Relaxed structures from a DFT study of NH2 adsorbed on α-quartz SiO2(0001) with 9.7 geminal silanols per nm²

They can include metastable forms and reference structures, such as a clean host or a free molecule. Learned potentials proposed many of the starting structures, and made any amorphous part.

A slab (H30NO84Si35, net moment 1 μB), relaxed in r2SCAN+rVV10 with the first 56 atoms held:
150
Lattice="12.8783 0 0 -6.4392 11.153 0 0 0 26" pbc="T T F"
O 4.898 0.035 5
H 0.004 0.703 5.009
O 0.299 1.628 5
H 8.283 2.296 5.009
O 8.578 3.221 5
H 3.683 3.89 5.009
O 3.978 4.815 5
H -0.916 5.483 5.009
O -0.621 6.408 5
H 7.363 7.076 5.009
O 7.658 8.001 5
H 2.764 8.669 5.009
O 3.058 9.595 5
H -1.836 10.263 5.009
H 6.634 0.006 5.192
H 2.035 1.599 5.192
H 10.314 3.192 5.192
H 5.714 4.786 5.192
H 1.115 6.379 5.192
H -3.485 7.972 5.192
H 4.794 9.565 5.192
O 7.541 0.274 5.441
O 2.942 1.867 5.441
O -1.658 3.46 5.441
O 6.621 5.053 5.441
O 2.022 6.647 5.441
O -2.578 8.24 5.441
O 5.701 9.833 5.441
Si 4.106 0.968 6.098
Si -0.493 2.562 6.098
Si 7.786 4.155 6.098
Si 3.187 5.748 6.098
Si -1.413 7.341 6.098
Si 6.866 8.935 6.098
Si 2.267 10.528 6.098
O 9.677 0.513 6.697
O 5.077 2.107 6.697
O 0.478 3.7 6.697
O 8.757 5.293 6.697
O 4.157 6.887 6.697
O -0.442 8.48 6.697
O -5.042 10.073 6.697
O -0.869 1.538 7.291
O 7.41 3.131 7.291
O 2.81 4.724 7.291
O -1.789 6.317 7.291
O 6.49 7.911 7.291
O 1.891 9.504 7.291
O -2.709 11.097 7.291
Si 10.744 0.739 7.89
Si 6.144 2.333 7.89
Si 1.545 3.926 7.89
Si -3.054 5.519 7.89
Si 5.224 7.113 7.89
Si 0.625 8.706 7.89
Si -3.974 10.299 7.89
O 6.635 0.91 8.463
O 2.01 2.505 8.491
O 10.301 4.107 8.501
O 5.692 5.69 8.482
O 1.098 7.286 8.483
O -3.508 8.879 8.487
O 4.788 10.478 8.491
O 10.061 1.577 9.09
O 5.468 3.162 9.098
O 0.865 4.759 9.095
O 9.138 6.363 9.093
O 4.558 7.954 9.1
O -0.069 9.534 9.086
O -4.653 11.132 9.098
Si 1.732 1.472 9.703
Si 10.025 3.065 9.707
Si 5.424 4.658 9.696
Si 0.824 6.253 9.694
Si -3.772 7.855 9.709
Si 4.52 9.448 9.708
Si -0.111 11.034 9.668
O 4.863 0.119 10.295
O 0.276 1.666 10.373
O 8.566 3.273 10.37
O 3.967 4.857 10.363
O -0.626 6.456 10.372
O 7.676 8.088 10.424
O 3.06 9.664 10.37
O 7.443 0.095 10.815
O 2.864 1.712 10.835
O -1.719 3.286 10.839
O 6.566 4.902 10.816
O 1.967 6.491 10.812
O -2.614 8.093 10.813
O 5.655 9.688 10.837
Si 4.187 1.029 11.447
Si -0.43 2.58 11.506
Si 7.862 4.213 11.48
Si 3.26 5.797 11.473
Si -1.325 7.402 11.481
Si 6.951 9.023 11.533
Si 2.322 10.598 11.464
O 9.778 0.595 11.949
O 5.256 2.127 11.95
O 0.646 3.662 12.028
O 8.94 5.301 11.985
O 4.338 6.886 11.973
O -0.245 8.487 11.985
O -4.884 10.117 12.089
O 3.805 0.149 12.74
O -0.894 1.727 12.799
O 7.403 3.388 12.792
O 2.806 4.971 12.783
O -1.78 6.575 12.793
O 6.468 8.172 12.825
O 1.91 9.758 12.786
Si 10.679 0.894 13.264
Si 6.148 2.478 13.258
Si 1.576 4.051 13.296
Si -3.025 5.662 13.276
Si 5.235 7.232 13.276
Si 0.667 8.845 13.276
Si -3.88 10.452 13.326
O 6.884 1.228 13.977
O 2.346 2.835 14.027
O -2.282 4.422 13.997
O 5.99 5.987 13.982
O 1.414 7.591 13.982
O -3.162 9.159 13.991
O 4.791 10.737 14.012
H -3.581 8.289 14.149
H 4.382 9.853 14.053
H 6.48 0.358 14.161
H 1.997 1.934 14.222
H 10.185 3.545 14.162
H 5.584 5.114 14.16
H 1.001 6.722 14.164
H 8.845 1.667 14.276
O 9.799 1.861 14.256
H 4.261 3.179 14.254
O 5.218 3.373 14.263
H -0.301 4.777 14.28
O 0.654 4.965 14.297
H 7.966 6.363 14.254
O 8.92 6.557 14.281
H 3.326 7.854 14.279
O 4.277 8.077 14.304
H -1.209 9.523 14.288
O -0.256 9.728 14.297
O 1.823 0.255 14.406
H -5.278 11.004 15.045
H 6.033 9.388 15.944
N 6.441 10.32 16.041
H 5.747 10.864 16.556

A slab (H30NO84Si35, net moment 1 μB), relaxed in r2SCAN+rVV10 with the first 56 atoms held:
150
Lattice="12.8783 0 0 -6.4392 11.153 0 0 0 26" pbc="T T F"
O 4.898 0.035 5
H 0.004 0.703 5.009
O 0.299 1.628 5
H 8.283 2.296 5.009
O 8.578 3.221 5
H 3.683 3.89 5.009
O 3.978 4.815 5
H -0.916 5.483 5.009
O -0.621 6.408 5
H 7.363 7.076 5.009
O 7.658 8.001 5
H 2.764 8.669 5.009
O 3.058 9.595 5
H -1.836 10.263 5.009
H 6.634 0.006 5.192
H 2.035 1.599 5.192
H 10.314 3.192 5.192
H 5.714 4.786 5.192
H 1.115 6.379 5.192
H -3.485 7.972 5.192
H 4.794 9.565 5.192
O 7.541 0.274 5.441
O 2.942 1.867 5.441
O -1.658 3.46 5.441
O 6.621 5.053 5.441
O 2.022 6.647 5.441
O -2.578 8.24 5.441
O 5.701 9.833 5.441
Si 4.106 0.968 6.098
Si -0.493 2.562 6.098
Si 7.786 4.155 6.098
Si 3.187 5.748 6.098
Si -1.413 7.341 6.098
Si 6.866 8.935 6.098
Si 2.267 10.528 6.098
O 9.677 0.513 6.697
O 5.077 2.107 6.697
O 0.478 3.7 6.697
O 8.757 5.293 6.697
O 4.157 6.887 6.697
O -0.442 8.48 6.697
O -5.042 10.073 6.697
O -0.869 1.538 7.291
O 7.41 3.131 7.291
O 2.81 4.724 7.291
O -1.789 6.317 7.291
O 6.49 7.911 7.291
O 1.891 9.504 7.291
O -2.709 11.097 7.291
Si 10.744 0.739 7.89
Si 6.144 2.333 7.89
Si 1.545 3.926 7.89
Si -3.054 5.519 7.89
Si 5.224 7.113 7.89
Si 0.625 8.706 7.89
Si -3.974 10.299 7.89
O 6.609 0.913 8.485
O 2.027 2.512 8.492
O 10.321 4.096 8.458
O 5.685 5.691 8.492
O 1.102 7.296 8.508
O -3.508 8.875 8.481
O 4.778 10.472 8.482
O 10.05 1.568 9.086
O 5.466 3.165 9.099
O 0.862 4.764 9.089
O 9.149 6.346 9.099
O 4.544 7.946 9.095
O -0.063 9.551 9.091
O -4.637 11.141 9.101
Si 1.761 1.482 9.709
Si 10.011 3.069 9.664
Si 5.409 4.658 9.705
Si 0.826 6.251 9.711
Si -3.775 7.843 9.696
Si 4.505 9.44 9.694
Si -0.094 11.043 9.707
O 8.544 3.315 10.283
O 4.917 0.127 10.426
O 0.299 1.694 10.369
O 3.953 4.846 10.378
O -0.633 6.458 10.374
O 7.644 8.038 10.361
O 3.054 9.644 10.373
O 7.504 0.13 10.809
O 2.895 1.726 10.839
O -1.755 3.282 10.814
O 6.541 4.899 10.836
O 1.959 6.463 10.848
O -2.632 8.09 10.813
O 5.649 9.678 10.81
Si 7.869 4.218 11.439
Si 4.191 1.061 11.535
Si -0.439 2.627 11.465
Si 3.245 5.753 11.516
Si -1.338 7.402 11.482
Si 6.94 8.981 11.47
Si 2.353 10.593 11.478
O 8.933 5.318 11.948
O 9.869 0.527 11.981
O 0.581 3.771 11.954
O 4.32 6.834 12.04
O -0.259 8.489 11.986
O -4.854 10.064 11.967
O 5.233 2.156 12.096
O 7.496 3.325 12.726
O 3.704 0.212 12.825
O -0.854 1.789 12.786
O 2.782 4.893 12.806
O -1.802 6.581 12.795
O 6.48 8.157 12.78
O 1.896 9.771 12.792
Si 10.78 0.879 13.275
Si 6.251 2.485 13.324
Si 1.46 4.088 13.279
Si -3.058 5.671 13.258
Si 5.253 7.238 13.301
Si 0.653 8.857 13.276
Si -3.97 10.426 13.276
O 6.957 1.192 13.997
H 1.592 1.885 14.038
O -2.323 4.422 13.978
O 6.031 6.03 14.037
O 1.397 7.624 14.006
O -3.216 9.186 13.994
O 5.084 10.775 13.978
H 6.537 0.319 14.143
O 1.949 2.792 14.093
H 10.153 3.55 14.161
O 0.583 5.095 14.232
H 5.689 5.127 14.234
H 0.987 6.744 14.161
H -3.621 8.311 14.165
H -1.239 9.563 14.246
H 4.673 9.906 14.162
O 1.496 0.126 14.279
H 8.905 1.556 14.288
O 9.858 1.762 14.297
H -0.368 4.892 14.273
H 7.932 6.373 14.252
O 8.889 6.567 14.26
H 3.374 7.966 14.281
O 4.33 8.154 14.298
O -0.285 9.755 14.275
H -5.892 11.048 14.252
O 5.534 3.449 14.412
H 4.978 3.027 15.13
H 2.955 2.342 15.893
N 3.931 2.244 16.189
H 3.957 1.572 16.957

A slab (H30NO84Si35, net moment 1 μB), relaxed in r2SCAN+rVV10 with the first 56 atoms held:
150
Lattice="12.8783 0 0 -6.4392 11.153 0 0 0 26" pbc="T T F"
O 4.898 0.035 5
H 0.004 0.703 5.009
O 0.299 1.628 5
H 8.283 2.296 5.009
O 8.578 3.221 5
H 3.683 3.89 5.009
O 3.978 4.815 5
H -0.916 5.483 5.009
O -0.621 6.408 5
H 7.363 7.076 5.009
O 7.658 8.001 5
H 2.764 8.669 5.009
O 3.058 9.595 5
H -1.836 10.263 5.009
H 6.634 0.006 5.192
H 2.035 1.599 5.192
H 10.314 3.192 5.192
H 5.714 4.786 5.192
H 1.115 6.379 5.192
H -3.485 7.972 5.192
H 4.794 9.565 5.192
O 7.541 0.274 5.441
O 2.942 1.867 5.441
O -1.658 3.46 5.441
O 6.621 5.053 5.441
O 2.022 6.647 5.441
O -2.578 8.24 5.441
O 5.701 9.833 5.441
Si 4.106 0.968 6.098
Si -0.493 2.562 6.098
Si 7.786 4.155 6.098
Si 3.187 5.748 6.098
Si -1.413 7.341 6.098
Si 6.866 8.935 6.098
Si 2.267 10.528 6.098
O 9.677 0.513 6.697
O 5.077 2.107 6.697
O 0.478 3.7 6.697
O 8.757 5.293 6.697
O 4.157 6.887 6.697
O -0.442 8.48 6.697
O -5.042 10.073 6.697
O -0.869 1.538 7.291
O 7.41 3.131 7.291
O 2.81 4.724 7.291
O -1.789 6.317 7.291
O 6.49 7.911 7.291
O 1.891 9.504 7.291
O -2.709 11.097 7.291
Si 10.744 0.739 7.89
Si 6.144 2.333 7.89
Si 1.545 3.926 7.89
Si -3.054 5.519 7.89
Si 5.224 7.113 7.89
Si 0.625 8.706 7.89
Si -3.974 10.299 7.89
O 6.629 0.914 8.477
O 2.017 2.507 8.486
O 10.295 4.099 8.488
O 5.694 5.691 8.484
O 1.096 7.286 8.486
O -3.503 8.879 8.487
O 4.779 10.473 8.485
O 10.065 1.573 9.095
O 5.466 3.164 9.097
O 0.863 4.763 9.094
O 9.146 6.355 9.095
O 4.542 7.946 9.094
O -0.051 9.542 9.095
O -4.651 11.135 9.096
Si 1.748 1.476 9.7
Si 10.023 3.066 9.7
Si 5.424 4.66 9.698
Si 0.825 6.256 9.701
Si -3.774 7.849 9.701
Si 4.501 9.44 9.697
Si -0.088 11.039 9.692
O 4.894 0.107 10.349
O 0.294 1.681 10.374
O 8.57 3.271 10.374
O 3.972 4.864 10.374
O -0.621 6.475 10.386
O 7.651 8.056 10.375
O 3.046 9.65 10.364
O 7.486 0.121 10.82
O 2.889 1.718 10.82
O -1.713 3.302 10.821
O 6.567 4.899 10.816
O 1.97 6.489 10.819
O -2.635 8.087 10.824
O 5.637 9.669 10.823
Si 4.187 1.024 11.476
Si -0.415 2.62 11.484
Si 7.862 4.214 11.483
Si 3.266 5.805 11.484
Si -1.336 7.412 11.497
Si 6.937 8.99 11.487
Si 2.345 10.588 11.481
O 9.859 0.527 11.982
O 5.251 2.113 12.008
O 0.656 3.714 11.99
O 8.935 5.306 11.985
O 4.336 6.898 11.989
O -0.281 8.514 12.015
O -4.885 10.092 11.998
O 3.738 0.159 12.758
O -0.862 1.79 12.798
O 7.409 3.39 12.797
O 2.818 4.975 12.798
O -1.788 6.572 12.802
O 6.495 8.155 12.799
O 1.905 9.754 12.792
Si 10.765 0.883 13.279
Si 6.169 2.476 13.294
Si 1.567 4.071 13.282
Si -3.034 5.66 13.281
Si 5.243 7.255 13.285
Si 0.655 8.858 13.297
Si -3.947 10.433 13.278
O 6.938 1.243 14.005
O 2.304 2.821 14.001
O -2.291 4.41 13.989
O 5.979 6.006 14.003
O 1.409 7.594 13.975
O -3.24 9.178 14.004
O 5.068 10.789 13.994
H 1.904 1.939 14.144
H 10.178 3.54 14.174
H 5.571 5.135 14.182
H 0.992 6.734 14.179
H -3.65 8.308 14.175
H 4.659 9.919 14.177
H 0.621 0.011 14.266
O 1.578 0.197 14.291
H 6.488 0.422 14.285
H 8.882 1.585 14.27
O 9.837 1.779 14.286
H 4.288 3.174 14.271
O 5.24 3.377 14.303
H -0.311 4.775 14.279
O 0.644 4.965 14.295
H 7.957 6.349 14.275
O 8.911 6.544 14.294
H 3.362 7.963 14.27
O 4.318 8.155 14.29
O -0.221 9.745 14.347
H -1.183 9.62 14.366
N 4.317 0.779 15.773
H 3.337 0.692 16.066
H 4.726 1.415 16.466

A slab (H30NO84Si35, net moment 1 μB), relaxed in r2SCAN+rVV10 with the first 56 atoms held:
150
Lattice="12.8783 0 0 -6.4392 11.153 0 0 0 26" pbc="T T F"
O 4.898 0.035 5
H 0.004 0.703 5.009
O 0.299 1.628 5
H 8.283 2.296 5.009
O 8.578 3.221 5
H 3.683 3.89 5.009
O 3.978 4.815 5
H -0.916 5.483 5.009
O -0.621 6.408 5
H 7.363 7.076 5.009
O 7.658 8.001 5
H 2.764 8.669 5.009
O 3.058 9.595 5
H -1.836 10.263 5.009
H 6.634 0.006 5.192
H 2.035 1.599 5.192
H 10.314 3.192 5.192
H 5.714 4.786 5.192
H 1.115 6.379 5.192
H -3.485 7.972 5.192
H 4.794 9.565 5.192
O 7.541 0.274 5.441
O 2.942 1.867 5.441
O -1.658 3.46 5.441
O 6.621 5.053 5.441
O 2.022 6.647 5.441
O -2.578 8.24 5.441
O 5.701 9.833 5.441
Si 4.106 0.968 6.098
Si -0.493 2.562 6.098
Si 7.786 4.155 6.098
Si 3.187 5.748 6.098
Si -1.413 7.341 6.098
Si 6.866 8.935 6.098
Si 2.267 10.528 6.098
O 9.677 0.513 6.697
O 5.077 2.107 6.697
O 0.478 3.7 6.697
O 8.757 5.293 6.697
O 4.157 6.887 6.697
O -0.442 8.48 6.697
O -5.042 10.073 6.697
O -0.869 1.538 7.291
O 7.41 3.131 7.291
O 2.81 4.724 7.291
O -1.789 6.317 7.291
O 6.49 7.911 7.291
O 1.891 9.504 7.291
O -2.709 11.097 7.291
Si 10.744 0.739 7.89
Si 6.144 2.333 7.89
Si 1.545 3.926 7.89
Si -3.054 5.519 7.89
Si 5.224 7.113 7.89
Si 0.625 8.706 7.89
Si -3.974 10.299 7.89
O 6.616 0.914 8.49
O 2.03 2.515 8.497
O 10.296 4.099 8.485
O 5.694 5.689 8.472
O 1.072 7.285 8.5
O -3.494 8.883 8.488
O 4.798 10.469 8.462
O 10.067 1.567 9.097
O 5.468 3.165 9.098
O 0.858 4.766 9.095
O 9.154 6.363 9.098
O 4.533 7.939 9.088
O -0.053 9.541 9.097
O -4.648 11.138 9.094
Si 1.755 1.476 9.706
Si 10.026 3.063 9.696
Si 5.428 4.663 9.69
Si 0.827 6.254 9.72
Si -3.759 7.857 9.708
Si 4.489 9.441 9.668
Si -0.102 11.034 9.701
O 3.022 9.678 10.288
O 4.878 0.079 10.364
O 0.295 1.685 10.36
O 8.566 3.264 10.357
O 3.98 4.863 10.374
O 7.673 8.09 10.391
O -0.596 6.464 10.467
O 7.462 0.112 10.84
O 2.89 1.701 10.84
O -1.71 3.3 10.815
O 6.579 4.916 10.794
O 1.99 6.497 10.814
O -2.609 8.096 10.823
O 5.601 9.655 10.817
Si 2.345 10.576 11.449
Si 4.176 0.987 11.502
Si -0.411 2.616 11.479
Si 7.867 4.219 11.46
Si 3.279 5.807 11.484
Si -1.337 7.415 11.545
Si 6.919 9.018 11.481
O 9.851 0.52 11.958
O 0.666 3.701 11.987
O 8.958 5.3 11.953
O 4.35 6.899 11.987
O -4.969 10.19 11.974
O 5.255 2.048 12.052
O -0.324 8.526 12.125
O 1.967 9.677 12.729
O 3.7 0.102 12.773
O -0.858 1.763 12.777
O 7.402 3.408 12.772
O 2.825 4.975 12.793
O 6.503 8.169 12.796
O -1.88 6.638 12.865
Si 10.758 0.87 13.255
Si 6.2 2.463 13.304
Si 1.576 4.07 13.279
Si -3.038 5.573 13.289
Si 5.262 7.25 13.28
Si 0.699 8.879 13.347
Si -4.064 10.501 13.289
H -2.78 8.5 13.68
O -2.156 4.329 13.841
O 7.017 1.271 14.021
O 2.32 2.826 14
O 6.001 5.99 13.977
O 1.404 7.589 14.03
O 5.058 10.771 13.967
H 10.31 3.484 14.118
N -3.542 9.05 14.053
H 0.505 0.076 14.237
H 6.7 0.35 14.201
H 1.886 1.984 14.235
H -0.317 4.758 14.234
H 5.588 5.122 14.165
H 0.988 6.72 14.19
H 4.651 9.904 14.166
O 1.466 0.232 14.31
H 8.886 1.607 14.257
O 9.85 1.771 14.269
H 4.325 3.155 14.32
O 5.275 3.366 14.31
O 0.637 4.964 14.276
H 7.907 6.088 14.293
H 3.387 7.933 14.302
O 4.341 8.133 14.304
O 8.867 6.192 14.428
O -0.006 9.887 14.386
H -4.137 8.462 14.621
H -0.939 9.88 14.806
O -2.274 10.253 15.412
H -2.543 9.73 16.179

A slab (H30NO84Si35, net moment 1 μB), relaxed in r2SCAN+rVV10 with the first 56 atoms held:
150
Lattice="12.8783 0 0 -6.4392 11.153 0 0 0 26" pbc="T T F"
O 4.898 0.035 5
H 0.004 0.703 5.009
O 0.299 1.628 5
H 8.283 2.296 5.009
O 8.578 3.221 5
H 3.683 3.89 5.009
O 3.978 4.815 5
H -0.916 5.483 5.009
O -0.621 6.408 5
H 7.363 7.076 5.009
O 7.658 8.001 5
H 2.764 8.669 5.009
O 3.058 9.595 5
H -1.836 10.263 5.009
H 6.634 0.006 5.192
H 2.035 1.599 5.192
H 10.314 3.192 5.192
H 5.714 4.786 5.192
H 1.115 6.379 5.192
H -3.485 7.972 5.192
H 4.794 9.565 5.192
O 7.541 0.274 5.441
O 2.942 1.867 5.441
O -1.658 3.46 5.441
O 6.621 5.053 5.441
O 2.022 6.647 5.441
O -2.578 8.24 5.441
O 5.701 9.833 5.441
Si 4.106 0.968 6.098
Si -0.493 2.562 6.098
Si 7.786 4.155 6.098
Si 3.187 5.748 6.098
Si -1.413 7.341 6.098
Si 6.866 8.935 6.098
Si 2.267 10.528 6.098
O 9.677 0.513 6.697
O 5.077 2.107 6.697
O 0.478 3.7 6.697
O 8.757 5.293 6.697
O 4.157 6.887 6.697
O -0.442 8.48 6.697
O -5.042 10.073 6.697
O -0.869 1.538 7.291
O 7.41 3.131 7.291
O 2.81 4.724 7.291
O -1.789 6.317 7.291
O 6.49 7.911 7.291
O 1.891 9.504 7.291
O -2.709 11.097 7.291
Si 10.744 0.739 7.89
Si 6.144 2.333 7.89
Si 1.545 3.926 7.89
Si -3.054 5.519 7.89
Si 5.224 7.113 7.89
Si 0.625 8.706 7.89
Si -3.974 10.299 7.89
O 6.615 0.914 8.488
O 2.015 2.505 8.484
O 10.296 4.099 8.486
O 5.696 5.694 8.487
O 1.099 7.286 8.486
O -3.49 8.88 8.477
O 4.777 10.473 8.486
O 10.061 1.576 9.094
O 5.466 3.169 9.095
O 0.863 4.759 9.094
O 9.148 6.355 9.095
O 4.547 7.948 9.096
O -0.054 9.54 9.095
O -4.652 11.13 9.097
Si 1.745 1.473 9.698
Si 10.024 3.07 9.701
Si 5.425 4.663 9.702
Si 0.821 6.253 9.697
Si -3.768 7.852 9.692
Si 4.507 9.442 9.701
Si -0.096 11.033 9.7
O 7.654 8.073 10.349
O 4.89 0.084 10.375
O 0.292 1.677 10.374
O 8.577 3.289 10.386
O 3.971 4.87 10.376
O -0.634 6.463 10.363
O 3.053 9.648 10.374
O 7.486 0.115 10.821
O 2.887 1.712 10.817
O -1.71 3.301 10.819
O 6.565 4.9 10.824
O 1.957 6.483 10.824
O -2.633 8.087 10.82
O 5.648 9.684 10.821
Si 4.183 1.027 11.483
Si -0.414 2.618 11.484
Si 7.863 4.225 11.497
Si 3.258 5.804 11.487
Si -1.335 7.401 11.48
Si 6.947 8.99 11.476
Si 2.345 10.586 11.484
O 9.855 0.526 11.991
O 5.255 2.119 11.985
O 0.657 3.711 11.989
O 8.919 5.327 12.015
O 4.313 6.906 11.999
O -0.26 8.493 11.981
O -4.868 10.079 12.007
O 3.729 0.203 12.797
O -0.861 1.788 12.798
O 7.411 3.385 12.802
O 2.815 4.969 12.799
O -1.774 6.567 12.791
O 6.498 8.125 12.758
O 1.898 9.756 12.798
Si 10.766 0.884 13.283
Si 6.164 2.473 13.281
Si 1.563 4.068 13.284
Si -3.024 5.671 13.297
Si 5.251 7.246 13.279
Si 0.646 8.85 13.278
Si -3.95 10.441 13.294
O 6.908 1.223 13.99
O 2.299 2.818 14.002
O -2.27 4.407 13.975
O 5.959 5.992 14.005
O 1.388 7.602 13.994
O -3.18 9.208 14.004
O 5.065 10.787 14.002
H 4.665 9.905 14.145
H 6.498 0.354 14.174
H 1.891 1.948 14.181
H 10.191 3.547 14.178
H 5.548 5.121 14.176
H 0.979 6.732 14.177
O 1.56 0.188 14.303
H 8.889 1.588 14.279
O 9.844 1.778 14.295
H 4.277 3.162 14.275
O 5.231 3.357 14.294
H -0.318 4.775 14.27
O 0.638 4.967 14.29
O 8.98 6.558 14.347
H 3.381 7.979 14.267
O 4.337 8.165 14.291
H -3.63 8.386 14.283
H -1.238 9.551 14.269
O -0.282 9.745 14.285
H -5.832 11.139 14.27
H 8.017 6.433 14.368
N 7.081 8.747 15.773
H 6.103 8.671 16.075
H -5.378 9.39 16.454
